Relaxed structures from a DFT study of the Σ13 (320)[001] symmetric tilt grain boundary in fcc Ag

They can include metastable forms and reference structures, such as a clean host or a free molecule. Learned potentials proposed many of the starting structures, and made any amorphous part.

One form of the boundary (Ag44), relaxed in r2SCAN:
{"group": "Cmcm", "cell": {"a": 4.105, "b": 14.801, "c": 25.579}, "sites": [["Ag", "4c", 0, 0.2754, 0.75], ["Ag", "4c", 0, 0.4846, 0.75], ["Ag", "8f", 0, 0.0185, 0.5565], ["Ag", "8f", 0, 0.054, 0.6721], ["Ag", "8f", 0, 0.1326, 0.1935], ["Ag", "8f", 0, 0.1705, 0.0797], ["Ag", "8f", 0, 0.211, 0.531], ["Ag", "8f", 0, 0.2505, 0.6399], ["Ag", "8f", 0, 0.3295, 0.1987], ["Ag", "8f", 0, 0.3681, 0.0946], ["Ag", "8f", 0, 0.4056, 0.5145], ["Ag", "8f", 0, 0.4447, 0.6283]]}

One form of the boundary (Ag86), relaxed in r2SCAN:
86
Lattice="8.2101 0 0 -2.0525 7.4005 0 0 0 25.1581" pbc="T T T"
Ag 3.077 2.629 0.167
Ag 7.188 2.574 0.226
Ag -1.017 5.381 0.864
Ag 3.069 5.368 1.005
Ag 1.015 0.889 1.412
Ag 5.144 0.856 1.376
Ag 1.002 3.707 2.008
Ag 5.156 3.693 1.983
Ag 1.014 6.544 2.616
Ag 5.142 6.511 2.579
Ag 3.089 2.032 2.986
Ag 7.175 2.019 3.128
Ag -1.031 4.826 3.765
Ag 3.08 4.772 3.825
Ag 0.968 0.309 4.195
Ag 5.185 0.288 4.177
Ag 5.165 3.148 4.944
Ag 0.988 3.133 4.961
Ag 1.038 5.938 5.421
Ag 5.116 5.969 5.437
Ag 3.09 1.432 5.653
Ag 7.164 1.498 6.07
Ag -1.036 4.334 6.711
Ag 3.081 4.099 6.816
Ag -1.024 7.237 6.938
Ag 3.067 7.184 6.936
Ag 3.081 1.343 8.285
Ag 0.595 2.579 8.285
Ag 5.557 2.57 8.285
Ag 1.045 5.587 8.285
Ag 5.103 5.604 8.285
Ag -1.024 7.237 9.632
Ag 3.067 7.184 9.635
Ag 3.081 4.099 9.755
Ag -1.036 4.334 9.859
Ag 7.164 1.498 10.5
Ag 3.09 1.432 10.918
Ag 1.038 5.938 11.15
Ag 5.116 5.969 11.133
Ag 0.988 3.133 11.609
Ag 5.165 3.148 11.627
Ag 0.968 0.309 12.375
Ag 5.185 0.288 12.393
Ag 3.08 4.772 12.746
Ag -1.031 4.826 12.805
Ag 7.175 2.019 13.443
Ag 3.089 2.032 13.584
Ag 1.014 6.544 13.955
Ag 5.142 6.511 13.991
Ag 1.002 3.707 14.562
Ag 5.156 3.693 14.587
Ag 1.015 0.889 15.158
Ag 5.144 0.856 15.195
Ag 3.069 5.368 15.565
Ag -1.017 5.381 15.707
Ag 7.188 2.574 16.344
Ag 3.077 2.629 16.404
Ag 0.973 7.113 16.756
Ag 5.189 7.092 16.774
Ag 0.993 4.253 17.523
Ag 5.17 4.267 17.54
Ag 1.042 1.431 18.016
Ag 5.12 1.462 18
Ag 3.067 5.968 18.232
Ag -1.006 5.903 18.65
Ag 7.193 3.067 19.29
Ag 3.077 3.302 19.395
Ag 3.091 0.216 19.515
Ag 7.182 0.164 19.517
Ag 1.055 1.797 20.864
Ag 5.113 1.814 20.864
Ag 0.601 4.83 20.864
Ag 5.562 4.821 20.864
Ag 3.076 6.058 20.864
Ag 3.091 0.216 22.214
Ag 7.182 0.164 22.211
Ag 3.077 3.302 22.334
Ag 7.193 3.067 22.438
Ag -1.006 5.903 23.079
Ag 3.067 5.968 23.497
Ag 1.042 1.431 23.712
Ag 5.12 1.462 23.729
Ag 0.993 4.253 24.206
Ag 5.17 4.267 24.188
Ag 0.973 7.113 24.972
Ag 5.189 7.092 24.954

One form of the boundary (Ag44), relaxed in r2SCAN:
{"group": "Cmcm", "cell": {"a": 4.105, "b": 14.801, "c": 25.579}, "sites": [["Ag", "4c", 0, 0.0156, 0.75], ["Ag", "4c", 0, 0.2248, 0.75], ["Ag", "8f", 0, 0.0554, 0.6283], ["Ag", "8f", 0, 0.0945, 0.5145], ["Ag", "8f", 0, 0.1318, 0.0946], ["Ag", "8f", 0, 0.1703, 0.1987], ["Ag", "8f", 0, 0.2497, 0.6399], ["Ag", "8f", 0, 0.2891, 0.531], ["Ag", "8f", 0, 0.3294, 0.0797], ["Ag", "8f", 0, 0.3672, 0.1935], ["Ag", "8f", 0, 0.4462, 0.6721], ["Ag", "8f", 0, 0.4816, 0.5565]]}

One form of the boundary (Ag44), relaxed in r2SCAN:
{"group": "Cmcm", "cell": {"a": 4.105, "b": 14.801, "c": 25.579}, "sites": [["Ag", "4c", 0, 0.2755, 0.25], ["Ag", "4c", 0, 0.4847, 0.25], ["Ag", "8f", 0, 0.0185, 0.0565], ["Ag", "8f", 0, 0.0541, 0.1721], ["Ag", "8f", 0, 0.1325, 0.6935], ["Ag", "8f", 0, 0.1705, 0.5797], ["Ag", "8f", 0, 0.211, 0.031], ["Ag", "8f", 0, 0.2506, 0.1399], ["Ag", "8f", 0, 0.3294, 0.6987], ["Ag", "8f", 0, 0.368, 0.5946], ["Ag", "8f", 0, 0.4056, 0.0145], ["Ag", "8f", 0, 0.4448, 0.1283]]}

One form of the boundary (Ag44), relaxed in r2SCAN:
{"group": "Cmcm", "cell": {"a": 4.105, "b": 14.801, "c": 25.579}, "sites": [["Ag", "4c", 0, 0.2751, 0.25], ["Ag", "4c", 0, 0.4844, 0.25], ["Ag", "8f", 0, 0.0184, 0.0565], ["Ag", "8f", 0, 0.0538, 0.1721], ["Ag", "8f", 0, 0.1328, 0.6935], ["Ag", "8f", 0, 0.1706, 0.5797], ["Ag", "8f", 0, 0.2109, 0.031], ["Ag", "8f", 0, 0.2503, 0.1399], ["Ag", "8f", 0, 0.3297, 0.6987], ["Ag", "8f", 0, 0.3682, 0.5946], ["Ag", "8f", 0, 0.4055, 0.0145], ["Ag", "8f", 0, 0.4446, 0.1283]]}

One form of the boundary (Ag94), relaxed in r2SCAN:
94
Lattice="8.2101 0 0 -2.0525 7.4005 0 0 0 27.5001" pbc="T T T"
Ag 2.068 4.544 0.183
Ag 6.141 4.544 0.199
Ag 0 0 0.766
Ag 4.105 0 0.766
Ag 0.016 2.856 1.332
Ag 4.089 2.856 1.348
Ag -0.005 5.651 1.922
Ag 4.109 5.686 1.919
Ag 6.158 1.174 2.376
Ag 2.051 1.164 2.49
Ag 6.157 3.934 3.124
Ag 2.053 3.974 3.096
Ag 1.999 6.84 3.546
Ag 6.21 6.834 3.544
Ag 0.028 2.295 4.288
Ag 4.073 2.279 4.303
Ag -0.017 5.106 4.782
Ag 4.121 5.081 4.756
Ag 6.167 0.573 5.023
Ag 2.036 0.643 5.43
Ag 2.048 3.474 6.055
Ag 6.158 3.244 6.166
Ag 6.151 6.318 6.292
Ag 2.054 6.372 6.292
Ag 6.166 0.473 7.641
Ag 0.425 1.718 7.641
Ag 3.689 1.731 7.641
Ag -0.022 4.737 7.641
Ag 4.122 4.728 7.641
Ag 6.151 6.318 8.99
Ag 2.054 6.372 8.99
Ag 6.158 3.244 9.116
Ag 2.048 3.474 9.227
Ag 2.036 0.643 9.851
Ag 6.167 0.573 10.259
Ag -0.017 5.106 10.499
Ag 4.121 5.081 10.526
Ag 0.028 2.295 10.993
Ag 4.073 2.279 10.978
Ag 1.999 6.84 11.735
Ag 6.21 6.834 11.738
Ag 6.157 3.934 12.158
Ag 2.053 3.974 12.185
Ag 2.051 1.164 12.792
Ag 6.158 1.174 12.905
Ag -0.005 5.651 13.359
Ag 4.109 5.686 13.362
Ag 0.016 2.856 13.949
Ag 4.089 2.856 13.933
Ag 0 0 14.516
Ag 4.105 0 14.516
Ag 2.068 4.544 15.099
Ag 6.141 4.544 15.082
Ag 2.049 1.714 15.67
Ag 6.162 1.749 15.672
Ag -0.001 6.227 16.126
Ag 4.107 6.237 16.24
Ag 4.104 3.426 16.847
Ag 0.001 3.466 16.874
Ag -0.052 0.566 17.294
Ag 4.159 0.56 17.296
Ag 6.13 5.105 18.038
Ag 2.084 5.121 18.053
Ag 2.036 2.319 18.506
Ag 6.175 2.294 18.532
Ag -0.009 6.828 18.773
Ag 4.122 6.757 19.18
Ag 4.11 3.926 19.805
Ag -0.001 4.156 19.916
Ag 4.104 1.028 20.042
Ag 0.007 1.082 20.042
Ag 2.035 2.672 21.391
Ag 6.179 2.663 21.391
Ag 2.469 5.669 21.391
Ag 5.732 5.683 21.391
Ag -0.008 6.928 21.391
Ag 4.104 1.028 22.74
Ag 0.007 1.082 22.74
Ag -0.001 4.156 22.866
Ag 4.11 3.926 22.977
Ag 4.122 6.757 23.601
Ag -0.009 6.828 24.009
Ag 6.175 2.294 24.249
Ag 2.036 2.319 24.276
Ag 2.084 5.121 24.728
Ag 6.13 5.105 24.743
Ag -0.052 0.566 25.488
Ag 4.159 0.56 25.485
Ag 4.104 3.426 25.935
Ag 0.001 3.466 25.908
Ag 4.107 6.237 26.542
Ag -0.001 6.227 26.656
Ag 2.049 1.714 27.112
Ag 6.162 1.749 27.109

The cleaved cell (Ag44), relaxed in r2SCAN:
44
Lattice="4.1051 0 0 -2.0525 7.4005 0 0 0 38.5788" pbc="T T F"
Ag 3.08 1.162 7.033
Ag 1.027 5.712 7.485
Ag 1.027 2.869 8.001
Ag 1.027 0 8.536
Ag -1.026 4.54 9.061
Ag 3.08 1.736 9.766
Ag 1.027 6.265 10.262
Ag 1.027 3.428 10.867
Ag 1.027 0.575 11.43
Ag -1.026 5.114 11.94
Ag 3.08 2.296 12.617
Ag 1.027 6.837 13.09
Ag 1.027 3.974 13.743
Ag 1.027 1.174 14.305
Ag -1.026 5.659 14.726
Ag 3.08 2.879 15.555
Ag 3.08 0.014 15.882
Ag 1.027 4.501 16.694
Ag 1.027 1.745 17.254
Ag -1.026 6.23 17.395
Ag 3.08 0.39 18.707
Ag 3.08 3.485 18.715
Ag -1.026 6.239 20.018
Ag 1.027 1.75 20.164
Ag 1.027 4.507 20.711
Ag 3.08 0.021 21.53
Ag 3.08 2.885 21.862
Ag -1.026 5.66 22.68
Ag 1.027 1.174 23.11
Ag 1.027 3.972 23.682
Ag 1.027 6.839 24.329
Ag 3.08 2.293 24.807
Ag -1.026 5.115 25.456
Ag 1.027 0.586 25.981
Ag 1.027 3.416 26.567
Ag 1.027 6.263 27.158
Ag 3.08 1.729 27.686
Ag -1.026 4.557 28.28
Ag 1.027 0.027 28.816
Ag 1.027 2.835 29.478
Ag 1.027 5.694 30.039
Ag 3.08 1.165 30.56
Ag -1.026 4.003 31.052
Ag -1.026 6.86 31.546
